Relaxed surfaces of Hf9Sc3AsTe23 (P31m)

Miller indices refer to the conventional cell with roughly a = 13.8 Å, c = 6.9 Å. A slab's termination, or an adsorbate's site, needn't be the most stable one. Unless it was free, the lattice is the bulk crystal's, which may come from another functional.

A (0001) slab (2 As, 18 Hf, 6 Sc and 46 Te atoms), relaxed in r2SCAN with the first 24 atoms held:
72
Lattice="13.819 0 0 -6.9095 11.9676 0 0 0 25.3594" pbc="T T F"
As 0 0 10.769
Te 6.879 0 11.017
Te 3.445 1.974 11.018
Te 10.387 1.997 11.018
Te -0.013 3.97 11.018
Te 6.91 3.989 11.02
Te -3.44 5.958 11.017
Te 3.47 6.01 11.017
Te 0 7.978 11.02
Te 6.896 7.997 11.018
Te -3.464 9.994 11.018
Te 3.478 9.971 11.018
Te 11.52 0 14.34
Te 1.15 1.991 14.34
Te -5.76 9.977 14.34
Te 4.568 0 14.389
Te 8.042 2.013 14.38
Te -2.284 3.956 14.389
Te 4.632 3.997 14.38
Te 1.145 6.01 14.38
Te 8.055 5.958 14.38
Te -2.278 7.971 14.38
Te 4.626 8.012 14.389
Te 1.132 9.955 14.38
Te 4.569 0 7.533
Te 11.51 0 7.487
Te 1.155 2 7.487
Te 8.038 2.018 7.519
Te -2.285 3.957 7.533
Te 4.638 3.998 7.519
Te 1.143 6.016 7.519
Te 8.053 5.952 7.519
Te -2.272 7.97 7.519
Te 4.625 8.011 7.533
Te 1.128 9.95 7.519
Te -5.755 9.968 7.487
Hf 2.187 0 9.299
Sc 9.211 0 9.262
Hf -1.094 1.894 9.299
Hf 5.735 1.991 9.272
Sc 2.304 3.991 9.262
Hf 9.228 3.971 9.272
Hf -1.143 5.962 9.272
Hf 5.766 6.006 9.272
Sc -4.605 7.977 9.262
Hf 2.318 7.996 9.272
Hf -1.175 9.977 9.272
Hf 5.816 10.074 9.299
Sc 9.212 0 16.126
Hf 5.736 1.991 16.132
Sc 2.303 3.99 16.126
Hf 9.227 3.972 16.132
Hf -1.144 5.963 16.132
Hf 5.766 6.005 16.132
Sc -4.606 7.978 16.126
Hf 2.318 7.996 16.132
Hf -1.174 9.977 16.132
Hf 2.206 0 16.156
Hf -1.103 1.91 16.156
Hf 5.807 10.057 16.156
As 0 0 17.578
Te 6.877 0 17.878
Te 3.449 1.973 17.877
Te 10.386 2.001 17.877
Te -0.016 3.973 17.877
Te 6.91 3.989 17.882
Te -3.438 5.955 17.878
Te 3.471 6.012 17.878
Te 0 7.978 17.882
Te 6.893 7.994 17.877
Te -3.46 9.995 17.877
Te 3.477 9.967 17.877
